Relaxed structures: C2/c GdNbO4(010) on C2/c Y2MoO6(010)

3 cells of GdNbO4(010) on 1 of Y2MoO6(010), with [101] along [001]; the film is strained by +4.0% and −2.1% in the plane and −0.1% along its normal. The learned potential PET-MAD placed the film on the substrate, for up to three pairs of terminations. DFT then relaxed up to 6 Å on each side of the interface, with the rest of the substrate held and the rest of the film rigid, and the same atoms of each slab alone.

The interface (24 Gd, 16 Mo, 24 Nb, 192 O and 32 Y atoms), relaxed in r2SCAN+rVV10:
288
Lattice="5.3349 0 0 0.2295 15.4876 0 0 0 57.6" pbc="T T F"
O 2.655 1.366 7.278
O 3.098 6.318 7.283
O 5.146 9.162 7.282
O 0.233 14.112 7.28
O 5.03 4.219 7.507
O 3.21 11.257 7.511
Y 4.002 -0.001 8.188
Y 1.408 2.579 8.324
Y 1.492 12.906 8.325
Mo 3.98 5.308 8.415
Mo 4.264 10.169 8.414
Y 1.456 7.74 8.557
O 2.839 4.1 9.186
O 5.406 11.378 9.183
O 5.296 6.224 9.3
O 2.955 9.25 9.306
O 0.094 1.167 9.429
O 2.806 14.321 9.43
O 2.697 6.583 9.899
O 0.216 8.896 9.9
O 2.828 1.614 10.086
O 5.408 13.868 10.087
O 0.17 3.559 10.249
O 2.731 11.927 10.247
Y 1.333 0 10.939
Mo 4.236 2.438 10.894
Mo 3.996 13.052 10.895
Y 1.63 5.154 11.19
Y 4.116 7.745 11.241
Y 1.266 10.335 11.19
O 3.411 3.648 11.911
O 4.821 11.84 11.911
O 4.881 1.24 12.048
O 3.35 14.248 12.05
O 0.159 6.322 12.247
O 2.737 9.167 12.248
O 2.831 6.325 12.668
O 5.401 9.163 12.668
O 2.194 1.238 12.809
O 0.703 14.25 12.809
O 0.738 3.647 13.026
O 2.159 11.84 13.026
Y 1.448 7.744 13.649
Y 4.282 5.131 13.742
Y 3.95 10.356 13.742
Y 4.001 0 13.951
Mo 1.553 2.388 14.021
Mo 1.344 13.099 14.021
O 2.78 3.549 14.715
O 5.452 11.939 14.715
O 0.153 1.635 14.888
O 2.744 13.852 14.888
O 5.384 6.614 15.06
O 2.848 8.874 15.06
O 2.733 1.13 15.365
O 5.499 14.358 15.365
O 2.629 6.108 15.537
O 0.268 9.379 15.537
O 5.337 4.195 15.709
O 2.895 11.293 15.709
Mo 1.23 5.355 16.404
Mo 1.668 10.132 16.404
Y 4.116 7.744 16.473
Y 3.835 2.612 16.683
Y 4.397 12.875 16.683
Y 1.334 0 16.775
O 2.045 4.096 17.399
O 0.852 11.391 17.399
O 0.588 6.506 17.616
O 2.309 8.982 17.616
O 5.286 1.419 17.756
O 2.946 14.069 17.756
O 2.619 1.419 18.158
O 0.278 14.069 18.158
O 3.255 6.506 18.299
O 4.976 8.982 18.299
O 4.712 4.096 18.516
O 3.52 11.391 18.516
Y 4.001 0 19.14
Y 1.167 2.612 19.232
Y 1.73 12.875 19.232
Y 1.448 7.744 19.441
Mo 3.897 5.355 19.511
Mo 4.335 10.132 19.511
O 2.67 4.195 20.205
O 0.227 11.293 20.205
O 5.296 6.108 20.378
O 2.936 9.379 20.378
O 0.066 1.13 20.55
O 2.832 14.358 20.55
O 2.717 6.614 20.855
O 0.18 8.874 20.855
O 2.821 1.635 21.027
O 5.411 13.852 21.027
O 0.113 3.549 21.2
O 2.785 11.939 21.2
Mo 4.22 2.388 21.894
Mo 4.012 13.099 21.894
Y 1.334 0 21.964
Y 1.615 5.131 22.173
Y 1.282 10.356 22.173
Y 4.116 7.744 22.265
O 3.405 3.647 22.889
O 4.827 11.84 22.889
O 4.862 1.238 23.106
O 3.37 14.25 23.106
O 0.165 6.326 23.25
O 2.732 9.16 23.25
O 2.825 6.331 23.656
O 5.407 9.156 23.656
O 2.197 1.239 23.804
O 0.7 14.248 23.804
O 0.74 3.638 23.977
O 2.156 11.848 23.977
Y 4.295 5.161 24.731
Y 1.448 7.743 24.664
Y 3.936 10.325 24.731
Y 4.001 -0.001 24.937
Mo 1.557 2.411 24.988
Mo 1.338 13.075 24.988
O 2.821 3.534 25.653
O 5.411 11.951 25.653
O 0.182 1.605 25.86
O 2.713 13.88 25.86
O 5.381 6.616 26.075
O 2.851 8.869 26.075
O 2.755 1.143 26.37
O 5.476 14.342 26.37
O 2.632 6.073 26.549
O 0.265 9.412 26.548
O 0.075 4.146 26.596
O 2.821 11.339 26.596
Mo 1.246 5.306 27.397
Mo 1.651 10.178 27.396
Y 3.904 2.644 27.624
Y 4.116 7.742 27.564
Y 4.328 12.839 27.624
Y 1.563 15.485 27.648
O 2.048 3.989 28.336
O 0.849 11.494 28.336
O 0.566 6.422 28.602
O 2.329 9.06 28.602
O 5.28 1.321 28.68
O 2.952 14.161 28.68
O 2.745 1.284 29.241
O 5.486 14.198 29.241
O 4.723 3.975 29.349
O 3.219 6.518 29.345
O 5.011 8.964 29.345
O 3.508 11.507 29.349
Nb 4.23 15.485 29.993
Gd 1.096 2.582 30.275
Gd 1.8 12.9 30.275
Gd 1.448 7.741 30.381
Nb 3.946 5.225 30.478
Nb 4.285 10.257 30.478
O 2.47 4.29 31.173
O 0.426 11.191 31.173
O 5.099 0.91 31.283
O 3.133 14.571 31.283
O 5.342 6.202 31.367
O 2.889 9.279 31.367
O 5.131 3.6 31.998
O 3.1 11.88 31.998
O 2.458 1.762 32.076
O 2.786 6.717 32.063
O 5.445 8.764 32.063
O 0.439 13.718 32.076
Nb 3.917 2.515 32.969
Nb 4.115 7.74 32.965
Nb 4.313 12.966 32.969
Gd 1.563 15.484 33.01
Gd 1.342 5.137 33.065
Gd 1.554 10.344 33.065
O 4.902 1.287 33.978
O 3.122 3.859 33.992
O 4.998 6.491 34.025
O 3.232 8.99 34.024
O 5.108 11.622 33.992
O 3.329 14.194 33.977
O 2.269 1.282 34.818
O 0.474 3.873 34.818
O 2.345 6.444 34.818
O 0.55 9.036 34.818
O 2.422 11.607 34.818
O 0.627 14.198 34.818
Nb 1.371 2.578 35.834
Gd 4.076 5.159 35.761
Nb 1.448 7.74 35.834
Gd 4.153 10.322 35.761
Nb 1.524 12.903 35.834
Gd 4.229 15.484 35.761
O 0.029 1.643 36.768
O 2.715 3.511 36.765
O 0.106 6.805 36.768
O 2.792 8.673 36.765
O 0.182 11.968 36.768
O 2.868 13.836 36.765
O 2.677 0.928 37.538
O 0.068 4.226 37.535
O 2.753 6.09 37.538
O 0.144 9.388 37.535
O 2.83 11.253 37.538
O 0.221 14.551 37.535
Gd 4.039 2.578 38.543
Nb 1.409 5.159 38.473
Gd 4.116 7.741 38.543
Nb 1.485 10.322 38.473
Gd 4.192 12.903 38.543
Nb 1.562 15.484 38.473
O 0.434 1.295 39.485
O 2.308 3.86 39.484
O 0.511 6.457 39.485
O 2.384 9.023 39.484
O 0.587 11.62 39.485
O 2.461 14.185 39.484
O 3.103 1.292 40.322
O 4.975 3.863 40.322
O 3.179 6.455 40.322
O 5.051 9.025 40.322
O 3.256 11.617 40.322
O 5.128 14.188 40.322
Gd 1.371 2.578 41.265
Nb 4.077 5.159 41.338
Gd 1.447 7.74 41.265
Nb 4.153 10.322 41.338
Gd 1.524 12.903 41.265
Nb 4.23 15.484 41.338
O 5.345 0.929 42.269
O 2.735 4.224 42.272
O 5.421 6.092 42.269
O 2.812 9.386 42.272
O 5.498 11.254 42.269
O 2.888 14.549 42.272
O 2.697 1.644 43.039
O 5.383 3.509 43.042
O 2.773 6.807 43.039
O 5.459 8.672 43.042
O 2.85 11.97 43.039
O 5.536 13.834 43.042
Nb 4.038 2.578 43.977
Gd 1.41 5.16 44.047
Nb 4.115 7.74 43.977
Gd 1.487 10.322 44.047
Nb 4.191 12.903 43.977
Gd 1.563 15.485 44.047
O 4.937 1.279 44.988
O 3.14 3.876 44.989
O 5.014 6.442 44.988
O 3.217 9.039 44.989
O 5.09 11.604 44.988
O 3.293 14.201 44.989
O 2.263 1.288 45.8
O 0.48 3.867 45.8
O 2.339 6.45 45.8
O 0.556 9.029 45.8
O 2.416 11.613 45.8
O 0.633 14.192 45.8
Gd 4.077 5.159 46.744
Gd 4.154 10.322 46.744
Gd 4.23 15.485 46.744
Nb 1.372 2.578 46.818
Nb 1.449 7.741 46.818
Nb 1.525 12.903 46.818
O 0.048 1.566 47.714
O 2.699 3.587 47.713
O 0.125 6.729 47.714
O 2.775 8.749 47.713
O 0.201 11.892 47.714
O 2.852 13.912 47.713
O 2.704 1.051 48.529
O 5.38 4.102 48.527
O 2.781 6.214 48.529
O 5.456 9.264 48.527
O 2.857 11.376 48.529
O 5.533 14.427 48.527
Gd 4.04 2.578 49.409
Nb 1.41 5.16 49.395
Gd 4.117 7.741 49.409
Nb 1.486 10.322 49.395
Gd 4.193 12.903 49.409
Nb 1.563 15.485 49.395
O 0.298 1.147 50.378
O 2.449 4.014 50.378
O 0.374 6.31 50.378
O 2.526 9.176 50.378
O 0.451 11.472 50.378
O 2.602 14.339 50.378

The strained slab of C2/c GdNbO4(010) alone (24 Gd, 24 Nb and 96 O atoms), relaxed in r2SCAN+rVV10:
144
Lattice="5.3349 0 0 0.2295 15.4876 0 0 0 34.56" pbc="T T F"
O 2.982 1.125 6.76
O 5.091 4.023 6.76
O 3.059 6.287 6.76
O 5.168 9.186 6.76
O 3.135 11.45 6.76
O 5.244 14.349 6.76
Gd 1.37 2.574 7.688
Gd 1.446 7.737 7.688
Gd 1.523 12.9 7.688
Nb 4.075 5.155 7.773
Nb 4.152 10.318 7.773
Nb 4.228 15.481 7.773
O 0.03 1.06 8.631
O 2.71 4.089 8.632
O 0.106 6.222 8.631
O 2.786 9.252 8.632
O 0.183 11.385 8.631
O 2.863 14.414 8.632
O 2.728 1.556 9.428
O 5.345 3.592 9.428
O 2.805 6.719 9.428
O 5.422 8.755 9.428
O 2.881 11.882 9.428
O 5.498 13.917 9.428
Nb 4.036 2.575 10.333
Nb 4.112 7.738 10.333
Nb 4.189 12.9 10.333
Gd 1.407 5.156 10.419
Gd 1.483 10.319 10.419
Gd 1.56 15.482 10.419
O 4.931 1.305 11.366
O 3.141 3.845 11.366
O 5.007 6.468 11.366
O 3.218 9.008 11.366
O 5.083 11.63 11.366
O 3.294 14.17 11.366
O 2.266 1.279 12.195
O 0.47 3.871 12.195
O 2.342 6.442 12.195
O 0.547 9.034 12.195
O 2.419 11.604 12.195
O 0.624 14.196 12.195
Gd 4.073 5.157 13.138
Gd 4.15 10.319 13.138
Gd 4.226 15.482 13.138
Nb 1.368 2.576 13.211
Nb 1.444 7.738 13.211
Nb 1.521 12.901 13.211
O 0.026 1.64 14.145
O 2.712 3.508 14.143
O 0.102 6.803 14.145
O 2.789 8.671 14.143
O 0.179 11.965 14.145
O 2.865 13.833 14.143
O 2.674 0.925 14.916
O 0.064 4.223 14.913
O 2.75 6.088 14.916
O 0.141 9.386 14.913
O 2.827 11.251 14.916
O 0.217 14.549 14.913
Gd 4.036 2.576 15.92
Nb 1.406 5.157 15.85
Gd 4.112 7.738 15.92
Nb 1.482 10.319 15.85
Gd 4.189 12.901 15.92
Nb 1.559 15.482 15.85
O 0.431 1.292 16.863
O 2.305 3.858 16.861
O 0.508 6.455 16.863
O 2.381 9.021 16.861
O 0.584 11.618 16.863
O 2.458 14.183 16.861
O 3.1 1.29 17.699
O 4.971 3.861 17.699
O 3.176 6.452 17.699
O 5.048 9.023 17.699
O 3.253 11.615 17.699
O 5.124 14.186 17.699
Gd 1.367 2.575 18.642
Gd 1.444 7.738 18.642
Gd 1.52 12.901 18.642
Nb 4.074 5.157 18.715
Nb 4.15 10.319 18.715
Nb 4.227 15.482 18.715
O 5.341 0.927 19.647
O 2.732 4.221 19.649
O 5.418 6.09 19.647
O 2.808 9.384 19.649
O 5.494 11.252 19.647
O 2.885 14.547 19.649
O 2.694 1.642 20.417
O 5.379 3.507 20.42
O 2.77 6.805 20.417
O 5.456 8.669 20.42
O 2.846 11.967 20.417
O 5.532 13.832 20.42
Nb 4.035 2.576 21.354
Gd 1.407 5.157 21.424
Nb 4.111 7.738 21.354
Gd 1.483 10.32 21.424
Nb 4.188 12.901 21.354
Gd 1.56 15.482 21.424
O 4.934 1.277 22.365
O 3.137 3.874 22.366
O 5.01 6.439 22.365
O 3.213 9.036 22.366
O 5.087 11.602 22.365
O 3.29 14.199 22.366
O 2.26 1.286 23.177
O 0.477 3.864 23.178
O 2.336 6.448 23.177
O 0.553 9.027 23.178
O 2.412 11.611 23.177
O 0.63 14.189 23.178
Gd 4.074 5.157 24.121
Gd 4.151 10.32 24.121
Gd 4.227 15.482 24.121
Nb 1.369 2.576 24.195
Nb 1.445 7.738 24.195
Nb 1.522 12.901 24.195
O 0.045 1.564 25.091
O 2.695 3.584 25.091
O 0.122 6.727 25.091
O 2.772 8.747 25.091
O 0.198 11.889 25.091
O 2.848 13.909 25.091
O 2.701 1.049 25.906
O 5.376 4.099 25.904
O 2.777 6.211 25.906
O 5.453 9.262 25.904
O 2.854 11.374 25.906
O 5.53 14.424 25.904
Gd 4.037 2.576 26.786
Nb 1.407 5.157 26.772
Gd 4.113 7.738 26.786
Nb 1.483 10.32 26.772
Gd 4.19 12.901 26.786
Nb 1.56 15.483 26.772
O 0.295 1.145 27.755
O 2.446 4.011 27.755
O 0.371 6.307 27.755
O 2.522 9.174 27.755
O 0.448 11.47 27.755
O 2.599 14.336 27.755

The interface (24 Gd, 16 Mo, 24 Nb, 192 O and 32 Y atoms), relaxed in r2SCAN+rVV10:
288
Lattice="5.3349 0 0 0.2295 15.4876 0 0 0 57.6" pbc="T T F"
O 4.602 1.832 7.215
O 2.706 6.643 7.332
O 0.609 14.278 7.339
O 5.028 9.293 7.39
O 4.788 4.743 7.471
O 3.155 11.379 7.58
Y 0.664 2.935 8.181
Y 4.351 0.043 8.275
Mo 3.601 5.619 8.452
Mo 4.153 10.276 8.549
Y 1.6 12.899 8.456
Y 1.2 7.891 8.629
O 2.533 4.261 9.017
O 2.761 9.375 9.346
O 5.278 11.563 9.261
O 4.951 6.499 9.39
O 2.963 14.338 9.477
O 0.271 1.272 9.67
O 2.461 6.679 9.982
O 5.337 9.119 9.988
O 2.972 1.607 10.1
O 5.309 3.725 10.195
O 5.512 13.968 10.151
O 2.746 11.96 10.343
Mo 4.069 13.094 10.905
Y 1.433 0.011 11.032
Mo 4.267 2.417 10.987
Y 1.59 5.123 11.269
Y 4.075 7.745 11.314
Y 1.263 10.387 11.286
O 3.381 3.644 11.957
O 4.848 11.877 11.961
O 3.409 14.244 12.102
O 4.901 1.254 12.19
O 0.148 6.322 12.309
O 2.721 9.179 12.319
O 2.831 6.325 12.732
O 5.401 9.163 12.732
O 2.194 1.238 12.872
O 0.703 14.25 12.872
O 0.738 3.647 13.089
O 2.159 11.84 13.089
Y 1.448 7.744 13.713
Y 4.282 5.131 13.805
Y 3.95 10.356 13.805
Y 4.001 0 14.015
Mo 1.553 2.388 14.084
Mo 1.344 13.099 14.084
O 2.78 3.549 14.779
O 5.452 11.939 14.779
O 0.153 1.635 14.951
O 2.744 13.852 14.951
O 5.384 6.614 15.123
O 2.848 8.874 15.123
O 2.733 1.13 15.428
O 5.499 14.358 15.428
O 2.629 6.108 15.6
O 0.268 9.379 15.6
O 5.337 4.195 15.773
O 2.895 11.293 15.773
Mo 1.23 5.355 16.467
Y 4.116 7.744 16.537
Mo 1.668 10.132 16.467
Y 3.835 2.612 16.746
Y 4.397 12.875 16.746
Y 1.334 0 16.839
O 2.045 4.096 17.462
O 0.852 11.391 17.462
O 0.588 6.506 17.679
O 2.309 8.982 17.679
O 5.286 1.419 17.82
O 2.946 14.069 17.82
O 2.619 1.419 18.222
O 0.278 14.069 18.222
O 3.255 6.506 18.363
O 4.976 8.982 18.363
O 4.712 4.096 18.579
O 3.52 11.391 18.579
Y 4.001 0 19.203
Y 1.167 2.612 19.296
Y 1.73 12.875 19.296
Y 1.448 7.744 19.505
Mo 3.897 5.355 19.575
Mo 4.335 10.132 19.575
O 2.67 4.195 20.269
O 0.227 11.293 20.269
O 5.296 6.108 20.441
O 2.936 9.379 20.441
O 0.066 1.13 20.614
O 2.832 14.358 20.614
O 2.717 6.614 20.918
O 0.18 8.874 20.918
O 2.821 1.635 21.09
O 5.411 13.852 21.09
O 0.113 3.549 21.263
O 2.785 11.939 21.263
Y 1.334 0 22.027
Mo 4.22 2.388 21.957
Mo 4.012 13.099 21.957
Y 1.615 5.131 22.237
Y 1.282 10.356 22.237
Y 4.116 7.744 22.329
O 3.405 3.647 22.952
O 4.827 11.84 22.952
O 4.862 1.238 23.169
O 3.37 14.25 23.169
O 0.164 6.326 23.313
O 2.731 9.16 23.313
O 2.824 6.331 23.72
O 5.406 9.156 23.72
O 2.197 1.239 23.867
O 0.699 14.248 23.867
O 0.74 3.639 24.04
O 2.156 11.849 24.04
Y 1.447 7.743 24.727
Y 4.294 5.162 24.794
Y 3.935 10.325 24.795
Y 4 0 25
Mo 1.556 2.411 25.051
Mo 1.338 13.075 25.051
O 2.819 3.534 25.717
O 5.409 11.953 25.716
O 0.181 1.606 25.924
O 2.712 13.881 25.924
O 5.378 6.617 26.138
O 2.848 8.871 26.139
O 2.753 1.144 26.434
O 5.474 14.343 26.434
O 2.629 6.074 26.613
O 0.261 9.413 26.612
O 0.072 4.147 26.66
O 2.818 11.341 26.66
Mo 1.243 5.307 27.46
Mo 1.647 10.18 27.46
Y 4.112 7.743 27.628
Y 1.33 0 27.712
Y 3.901 2.646 27.688
Y 4.324 12.842 27.687
O 2.044 3.99 28.399
O 0.845 11.497 28.399
O 5.276 1.323 28.743
O 0.562 6.425 28.666
O 2.325 9.062 28.665
O 2.948 14.164 28.743
O 2.741 1.287 29.305
O 5.483 14.2 29.305
O 4.719 3.977 29.413
O 3.215 6.52 29.408
O 5.007 8.966 29.409
O 3.504 11.509 29.412
Nb 3.997 -0.001 30.057
Gd 1.092 2.584 30.339
Gd 1.796 12.902 30.338
Gd 1.443 7.744 30.445
Nb 3.941 5.228 30.542
Nb 4.28 10.259 30.542
O 2.465 4.292 31.237
O 0.422 11.194 31.236
O 5.094 0.912 31.346
O 3.129 14.573 31.346
O 5.337 6.205 31.431
O 2.884 9.282 31.43
O 2.453 1.765 32.14
O 5.127 3.603 32.062
O 2.781 6.72 32.127
O 5.44 8.767 32.127
O 3.095 11.883 32.062
O 0.435 13.72 32.14
Nb 3.913 2.518 33.033
Nb 4.11 7.744 33.029
Nb 4.309 12.969 33.032
Gd 1.328 0 33.074
Gd 1.337 5.14 33.129
Gd 1.549 10.347 33.129
O 4.898 1.291 34.042
O 3.324 14.197 34.041
O 3.118 3.862 34.056
O 4.994 6.494 34.089
O 3.227 8.993 34.088
O 5.103 11.625 34.056
O 2.264 1.285 34.882
O 0.469 3.876 34.882
O 2.341 6.447 34.882
O 0.546 9.039 34.882
O 2.417 11.61 34.882
O 0.622 14.202 34.882
Gd 3.995 0 35.825
Gd 4.072 5.162 35.825
Gd 4.148 10.325 35.825
Nb 1.367 2.581 35.898
Nb 1.443 7.744 35.898
Nb 1.52 12.906 35.898
O 0.025 1.646 36.832
O 2.711 3.514 36.829
O 0.101 6.808 36.832
O 2.787 8.676 36.829
O 0.178 11.971 36.832
O 2.864 13.839 36.829
O 2.672 0.931 37.602
O 0.063 4.229 37.599
O 2.749 6.094 37.602
O 0.139 9.391 37.599
O 2.825 11.256 37.602
O 0.216 14.554 37.599
Nb 1.328 0 38.537
Nb 1.404 5.162 38.537
Nb 1.481 10.325 38.537
Gd 4.035 2.581 38.606
Gd 4.111 7.744 38.606
Gd 4.188 12.906 38.606
O 0.43 1.298 39.549
O 2.303 3.864 39.548
O 0.506 6.46 39.549
O 2.38 9.026 39.548
O 0.583 11.623 39.549
O 2.456 14.189 39.548
O 3.098 1.295 40.386
O 4.97 3.866 40.386
O 3.175 6.458 40.386
O 5.046 9.029 40.386
O 3.251 11.62 40.386
O 5.123 14.191 40.386
Gd 1.366 2.581 41.329
Gd 1.443 7.744 41.329
Gd 1.519 12.906 41.329
Nb 3.996 0 41.402
Nb 4.072 5.162 41.402
Nb 4.149 10.325 41.402
O 5.34 0.933 42.333
O 2.73 4.227 42.336
O 5.417 6.095 42.333
O 2.807 9.39 42.336
O 5.493 11.258 42.333
O 2.883 14.552 42.336
O 2.692 1.648 43.103
O 5.378 3.512 43.106
O 2.769 6.81 43.103
O 5.454 8.675 43.106
O 2.845 11.973 43.103
O 5.531 13.837 43.106
Nb 4.033 2.581 44.041
Nb 4.11 7.744 44.041
Nb 4.186 12.906 44.041
Gd 1.329 0 44.11
Gd 1.405 5.163 44.11
Gd 1.482 10.325 44.11
O 4.932 1.282 45.052
O 3.135 3.879 45.053
O 5.009 6.445 45.052
O 3.212 9.042 45.053
O 5.085 11.607 45.052
O 3.288 14.204 45.053
O 2.258 1.291 45.864
O 0.475 3.87 45.864
O 2.335 6.454 45.864
O 0.552 9.033 45.864
O 2.411 11.616 45.864
O 0.628 14.195 45.864
Gd 3.996 0 46.807
Gd 4.073 5.163 46.807
Gd 4.149 10.325 46.807
Nb 1.367 2.581 46.882
Nb 1.444 7.744 46.882
Nb 1.52 12.906 46.882
O 0.044 1.57 47.778
O 2.694 3.59 47.777
O 0.12 6.732 47.778
O 2.771 8.752 47.777
O 0.197 11.895 47.778
O 2.847 13.915 47.777
O 2.7 1.054 48.593
O 5.375 4.105 48.591
O 2.776 6.217 48.593
O 5.452 9.267 48.591
O 2.853 11.379 48.593
O 5.528 14.43 48.591
Nb 1.329 0 49.459
Gd 4.035 2.581 49.472
Nb 1.405 5.163 49.459
Gd 4.112 7.744 49.472
Nb 1.482 10.326 49.459
Gd 4.188 12.906 49.472
O 0.293 1.15 50.442
O 2.444 4.017 50.442
O 0.37 6.313 50.442
O 2.521 9.179 50.442
O 0.446 11.475 50.442
O 2.597 14.342 50.442
